Relaxed surfaces of SbAs3O6 (P21)

Miller indices refer to the conventional cell with roughly a = 5.3 Å, b = 12.9 Å, c = 4.5 Å, beta = 94.6°. A slab's termination, or an adsorbate's site, needn't be the most stable one. Unless it was free, the lattice is the bulk crystal's, which may come from another functional.

A (010) slab (6 As, 12 O and 2 Sb atoms), relaxed in r2SCAN+rVV10 with the first 10 atoms held:
20
Lattice="4.544 0 0 -0.4455 5.3303 0 0 0 24.736" pbc="T T F"
O 2.945 1.637 9.571
Sb 0.698 4.901 10.539
O 2.582 4.21 10.581
As 3.052 2.57 11.115
O 0.22 3.03 11.088
O 1.454 4.747 13.621
As 3.165 5.31 13.63
O 3.721 3.69 14.203
As 0.889 3.176 14.338
O 3.635 0.906 15.117
As 0.948 0.008 7.137
O 2.657 0.55 7.18
O 0.382 1.628 7.702
As 3.213 2.126 7.847
O 0.441 4.43 8.645
O 1.165 3.707 16.057
Sb 3.386 0.465 17.012
O 1.496 1.138 17.099
O 3.85 2.339 17.533
As 1.017 2.788 17.6

A (101) slab (24 As, 48 O and 8 Sb atoms), relaxed in r2SCAN+rVV10 with the first 28 atoms held:
80
Lattice="7.3012 0 0 0 12.9612 0 0 0 27.6465" pbc="T T F"
O 6.668 1.243 11.494
O 3.224 5.191 11.592
O 2.03 8.306 11.902
O 5.504 11.164 11.95
O 4.347 1.826 12.427
O 0.873 4.684 12.379
O 3.153 11.671 12.737
O 7.011 7.723 12.835
As 5.91 1.252 13.128
As 2.39 5.218 13.156
As 2.802 1.961 13.325
Sb 6.381 4.642 13.282
O 6.569 2.739 13.778
O 0.273 10.154 13.775
O 2.999 3.673 13.872
O 4.004 9.22 13.868
As 0.47 8.441 14.322
Sb 4.192 11.123 14.364
As 4.663 7.733 14.518
As 0.882 11.699 14.49
O 3.562 1.243 14.811
O 0.119 5.191 14.909
O 6.226 8.306 15.22
O 2.399 11.164 15.268
O 1.242 1.826 15.744
O 5.068 4.684 15.696
O 0.048 11.671 16.055
O 3.905 7.723 16.153
O 2.979 9.351 7.229
As 6.182 7.175 7.398
As 3.022 7.723 7.746
As 6.921 10.315 7.747
O 7.22 8.524 7.983
Sb 3.031 11.236 8.191
O 4.755 7.735 8.31
O 6.634 5.848 8.511
O 1.117 10.859 8.535
O 2.578 0.252 8.76
O 4.197 4.808 9.048
O 0.392 1.745 9.183
O 6.02 10.925 9.172
O 2.505 7.893 9.483
As 6.121 2.049 9.935
Sb 2.402 4.516 9.876
As 5.604 5.38 9.946
As 1.839 1.091 10.093
O 2.78 2.617 10.149
O 3.246 10.425 10.283
O 6.394 3.803 10.381
O 7.009 9.055 10.656
As 3.434 8.55 10.844
Sb 7.191 10.975 10.832
As 0.474 7.618 11.223
As 4.041 11.87 11.241
As 2.798 1.137 16.423
As 6.532 5.389 16.405
As 7.139 2.07 16.802
Sb 3.382 4.494 16.815
O 3.564 2.574 16.991
O 4.179 10.283 17.266
O 0.026 3.944 17.363
O 0.492 9.097 17.498
As 1.432 7.572 17.553
As 4.452 8.529 17.712
As 4.969 11.86 17.701
Sb 0.869 10.997 17.77
O 0.767 1.413 18.163
O 4.553 4.445 18.475
O 2.88 8.226 18.464
O 6.376 11.289 18.599
O 0.694 6.733 18.886
O 2.154 4.378 19.112
O 3.939 12.329 19.135
O 5.818 1.255 19.337
Sb 0.241 4.756 19.456
O 3.353 2.043 19.664
As 0.25 1.243 19.9
As 3.652 3.834 19.9
As 4.391 0.694 20.248
O 0.293 2.871 20.417

A (001) slab (18 As, 36 O and 6 Sb atoms), relaxed in r2SCAN+rVV10:
60
Lattice="5.3489 0 0 0 12.9612 0 0 0 28.7043" pbc="T T F"
O 4.861 3.165 7.511
O 2.437 9.879 8.35
As 4.99 1.623 8.354
As 2.761 11.685 8.633
O 4.485 11.577 8.896
O 3.282 1.491 9.126
Sb 5.153 4.353 9.146
O 1.765 4.861 9.146
As 2.634 8.501 9.345
O 0.339 2.515 9.743
O 2.55 11.675 10.434
O 1.304 8.825 10.53
O 3.973 9.09 10.539
As 2.669 1.666 10.771
As 2.292 4.989 10.829
As 5.234 7.766 10.766
Sb 4.466 11.381 11.004
O 3.148 3.424 11.093
O 0.596 4.664 11.366
O 4.217 0.877 11.575
O 5.332 7.762 12.518
O 3.486 11.061 12.897
Sb 5.142 4.555 13.236
As 1.861 11.645 13.247
As 4.693 1.101 13.307
O 0.219 2.625 13.319
O 0.914 10.104 13.253
As 1.492 8.434 13.37
O 3.014 1.613 13.725
O 1.623 5.186 13.703
O 0.821 8.094 14.98
O 2.212 11.667 15.001
As 2.343 1.953 15.334
As 4.491 7.581 15.398
O 3.616 9.106 15.385
O 2.921 3.624 15.451
As 1.974 5.165 15.458
Sb 4.042 11.035 15.468
O 0.349 4.58 15.807
O 3.852 1.281 16.187
O 4.967 7.358 17.129
O 3.239 11.144 17.338
O 0.687 9.904 17.611
Sb 4.718 4.901 17.701
As 3.95 1.285 17.938
As 1.166 8.147 17.933
As 1.543 11.47 17.875
O 2.531 2.344 18.174
O 5.211 2.609 18.165
O 1.286 5.195 18.27
O 3.496 8.996 18.961
As 1.201 2.021 19.359
O 0.553 7.972 19.578
Sb 4.031 10.834 19.558
O 2.07 11.341 19.558
O 4.699 5.096 19.809
As 1.074 5.204 20.071
O 1.398 3.398 20.354
As 4.194 8.104 20.35
O 4.323 9.646 21.193

A (110) slab (18 As, 36 O and 6 Sb atoms), relaxed in r2SCAN+rVV10 with the first 20 atoms held:
60
Lattice="4.544 0 0 -0.4455 14.0144 0 0 0 27.6476" pbc="T T F"
O 2.744 1.866 12.07
As 2.161 6.2 12.087
Sb 2.064 13.939 12.353
O 3.873 6.4 12.502
O 4.117 9.198 12.86
O 0.625 0.149 13.008
As 4.141 10.925 13.15
O 1.691 7.318 13.4
O 1.308 11.148 13.668
As -0.002 3.449 13.873
Sb -0.193 7.619 14.023
O 2.988 0.129 14.292
O 2.83 3.77 14.298
As 0.156 0.278 14.727
O 3.585 11.011 14.866
O 0.262 2.062 15.003
O 0.563 4.711 15.053
As 1.873 11.082 15.394
As 2.274 4.917 15.578
O 1.609 9.301 15.566
Sb 2.545 12.177 7.532
O 3.338 0.079 7.641
As 2.802 3.56 7.598
O -0.101 4.147 7.599
O 0.289 6.921 7.906
As 0.18 8.645 8.115
O 0.651 12.33 8.168
As -0.03 1.131 8.535
O 2.266 4.895 8.615
O 1.867 9.023 8.632
O 3.121 2.247 9.029
Sb 0.364 5.362 9.153
O 3.03 11.782 9.417
O 4.145 8.804 9.831
As 0.094 12.357 9.883
O 0.144 0.104 10.013
O 0.905 2.953 10.333
As 2.443 8.974 10.343
O 2.1 7.206 10.602
As 2.486 3.124 10.856
As 2.062 8.083 16.817
O 2.268 3.928 17.027
Sb 1.962 1.982 17.341
O 3.624 8.588 17.306
O 3.848 11.236 17.612
As 3.672 12.968 17.944
O 0.087 2.275 17.986
O 1.323 8.65 18.538
O 0.785 13.366 18.489
As 4.007 5.565 18.708
O 2.284 6.129 18.947
Sb 4.113 9.849 18.992
O 2.444 2.156 19.266
As 4.13 2.446 19.701
O 1.162 10.988 19.71
O 3.085 12.836 19.651
O 4.046 4.249 19.861
O 0.011 6.786 19.975
As 1.644 7.427 19.963
As 1.346 12.681 20.099

A (10-2) slab (30 As, 60 O and 10 Sb atoms), relaxed in r2SCAN+rVV10 with the first 36 atoms held:
100
Lattice="11.2691 0 0 0 12.9612 0 0 0 24.9698" pbc="T T F"
O 5.809 9.22 10.549
O 11.19 11.164 10.474
Sb 6.335 11.123 10.616
As 1.152 1.252 10.669
O 4.411 11.671 10.771
O 6.435 1.243 11.382
As 4.765 1.961 11.356
O 5.341 3.673 11.439
O 3.147 8.306 11.371
As 9.792 11.699 11.449
As 4.423 5.218 11.641
O 11.068 1.826 11.719
O 7.78 7.723 11.708
As 9.45 8.441 11.734
O 8.874 10.154 11.652
O 9.804 5.191 12.32
As 1.794 7.733 12.422
O 8.406 2.739 12.541
Sb 7.88 4.642 12.474
O 3.025 4.684 12.616
O 6.292 11.164 12.623
O 0.911 9.22 12.699
As 7.523 1.252 12.818
Sb 1.437 11.123 12.766
O 10.782 11.671 12.92
O 1.537 1.243 13.531
As 11.136 1.961 13.506
O 9.518 8.306 13.52
O 0.443 3.673 13.588
As 4.894 11.699 13.599
As 10.794 5.218 13.79
O 3.976 10.154 13.801
O 6.17 1.826 13.869
O 2.882 7.723 13.858
As 4.552 8.441 13.883
O 4.906 5.191 14.469
O 6.429 9.164 7.036
As 6.883 10.852 7.223
O 6.173 6.601 7.269
As 7.528 7.737 7.289
O 5.827 3.43 7.458
As 4.597 2.211 7.83
O 3.14 3.268 7.975
O 8.199 5.06 8.019
As 2.794 4.968 8.243
O 8.368 10.544 8.17
O 10.676 9.054 8.347
Sb 10.272 11.308 8.344
O 5.43 11.147 8.443
O 9.198 0.04 8.524
Sb 6.276 5.038 8.531
O 8.98 2.716 8.68
O 1.199 4.816 8.845
As 11.06 7.651 9.121
O 7.798 7.909 9.085
As 3.77 11.636 9.122
O 2.853 10.094 9.246
O 0.029 1.415 9.295
As 9.253 4.387 9.255
O 4.775 1.784 9.544
O 1.495 7.754 9.467
As 3.215 8.392 9.595
As 9.484 1.329 9.682
O 3.272 5.152 10.17
As 6.592 7.668 10.389
O 7.918 4.571 10.474
O 2.069 2.746 10.648
Sb 1.428 4.555 10.97
O 3.584 2.806 14.1
Sb 7.872 11.126 14.701
O 1.494 11.272 14.74
As 2.822 1.395 14.788
O 9.577 4.442 14.871
Sb 3.025 4.571 14.882
As 8.505 7.751 14.976
O 5.947 11.594 15.026
As 0.212 8.461 15.324
O 7.674 9.246 15.351
O 10.567 10.015 15.415
As 5.705 2.033 15.636
O 4.392 8.394 15.686
As 11.263 11.619 15.679
O 8.868 1.669 15.799
O 1.969 2.573 15.905
O 6.657 3.563 15.904
O 9.966 7.645 16.011
As 5.641 5.099 16.101
O 8.367 11.935 16.467
Sb 9.362 3.409 16.595
O 6.562 0.946 16.737
O 4.145 4.374 16.662
O 1.433 8.523 16.665
As 3.207 8.81 17.014
O 3.211 10.607 17.008
As 8.255 0.569 17.135
O 11.045 2.48 17.22
O 1.867 0.475 17.266
O 0.429 11.177 17.366
As 1.484 2.205 17.582
Sb 2.065 11.689 18.214

A (11-2) slab (36 As, 72 O and 12 Sb atoms), relaxed in r2SCAN+rVV10 with the first 43 atoms held:
120
Lattice="11.2691 0 0 4.8981 13.1382 0 0 0 26.9606" pbc="T T F"
O 4.411 10.938 11.339
O 3.147 7.52 11.381
O 8.406 1.836 11.624
O 7.78 6.889 11.618
As 7.523 0.324 11.654
O 9.804 4.291 11.807
As 9.45 7.593 11.761
Sb 7.88 3.724 11.869
O 3.025 3.742 12.017
O 8.874 9.297 11.96
As 9.792 10.854 12.013
As 13.063 6.782 12.323
O 1.537 0.198 12.356
As 11.136 0.91 12.449
O 6.17 0.718 12.785
O 11.712 2.587 12.81
O 12.18 8.204 12.84
O 6.292 10.134 13.084
Sb 12.706 10.07 13.218
As 10.794 4.077 13.262
O 9.518 7.168 13.501
O 10.782 10.586 13.46
O 3.508 1.485 13.745
O 2.882 6.538 13.739
As 7.523 13.11 13.775
O 4.906 3.939 13.927
As 4.552 7.242 13.881
Sb 2.982 3.373 13.99
O 9.396 3.391 14.137
O 3.976 8.945 14.08
As 4.894 10.502 14.134
As 8.165 6.43 14.444
O 12.806 12.985 14.477
As 6.238 0.559 14.569
O 1.272 0.366 14.905
O 6.814 2.235 14.93
O 7.282 7.852 14.961
O 12.663 9.783 15.204
Sb 7.808 9.718 15.338
As 5.896 3.726 15.383
O 4.62 6.816 15.621
O 5.884 10.234 15.58
O 9.879 1.133 15.865
O 5.876 3.453 6.241
O 6.438 6.349 6.604
As 4.679 2.24 6.659
O 3.33 3.34 7.081
As 7.455 7.653 7.214
O 6.13 8.851 7.33
O 8.344 4.458 7.484
As 6.566 10.575 7.62
Sb 6.354 4.706 7.715
O 11.915 9.613 7.791
As 11.481 7.925 8.075
O 11.418 0.949 8.18
O 5.386 1.904 8.3
Sb 2.145 3.943 8.501
O 7.93 10.381 8.642
Sb 10.344 10.485 8.793
O 10.341 3.196 8.896
As 9.272 4.721 8.951
O 7.561 7.105 8.955
O 10.079 8.513 9.019
O 5.29 10.793 8.989
As 9.955 1.519 9.059
As 1.401 0.663 9.442
O 2.237 2.17 9.429
O 12.619 7.458 9.444
O 3.549 4.69 9.635
As 3.083 7.882 9.616
O 14.032 9.635 9.72
As 14.936 11.135 9.758
As 4.961 1.322 9.934
O 7.934 4.085 9.932
O 6.567 0.559 10.173
As 6.476 7.015 10.388
O 11.178 1.117 10.57
O 5.91 8.634 10.655
O 5.34 2.856 10.783
O 10.997 10.509 10.765
Sb 6.415 10.487 11.091
As 4.419 4.372 11.161
O 11.408 3.587 15.865
O 9.182 6.304 15.942
As 13.885 12.757 15.936
As 11.783 6.894 16.064
Sb 9.509 3.009 16.175
O 4.535 2.93 16.259
As 11.342 10.124 16.257
As 3.257 5.893 16.449
O 8.037 12.823 16.375
O 10.975 8.388 16.599
As 1.43 0.233 16.674
O 13.409 7.207 16.87
O 1.95 1.912 17.125
O 7.752 0.107 17.158
O 7.746 9.651 17.353
As 12.139 3.404 17.501
O 11.171 6.017 17.536
O 12.413 10.457 17.622
As 9.4 5.938 17.73
As 9.095 12.395 17.75
As 5.769 6.911 17.761
O 4.282 5.827 17.897
O 10.653 2.747 18.067
Sb 4.209 2.749 18.192
O 4.574 0.86 18.389
O 6.251 3.122 18.454
O 5.256 8.266 18.48
O 9.16 7.36 18.701
Sb 9.768 9.257 18.804
O 7.736 12.009 18.821
As 12.165 12.768 18.844
As 6.933 10.338 18.862
As 7.86 2.867 18.96
Sb 13.142 9.746 19.325
O 8.001 1.241 19.476
O 13.377 11.749 19.611
O 8.133 9.579 19.918
O 11.388 9.236 20.045
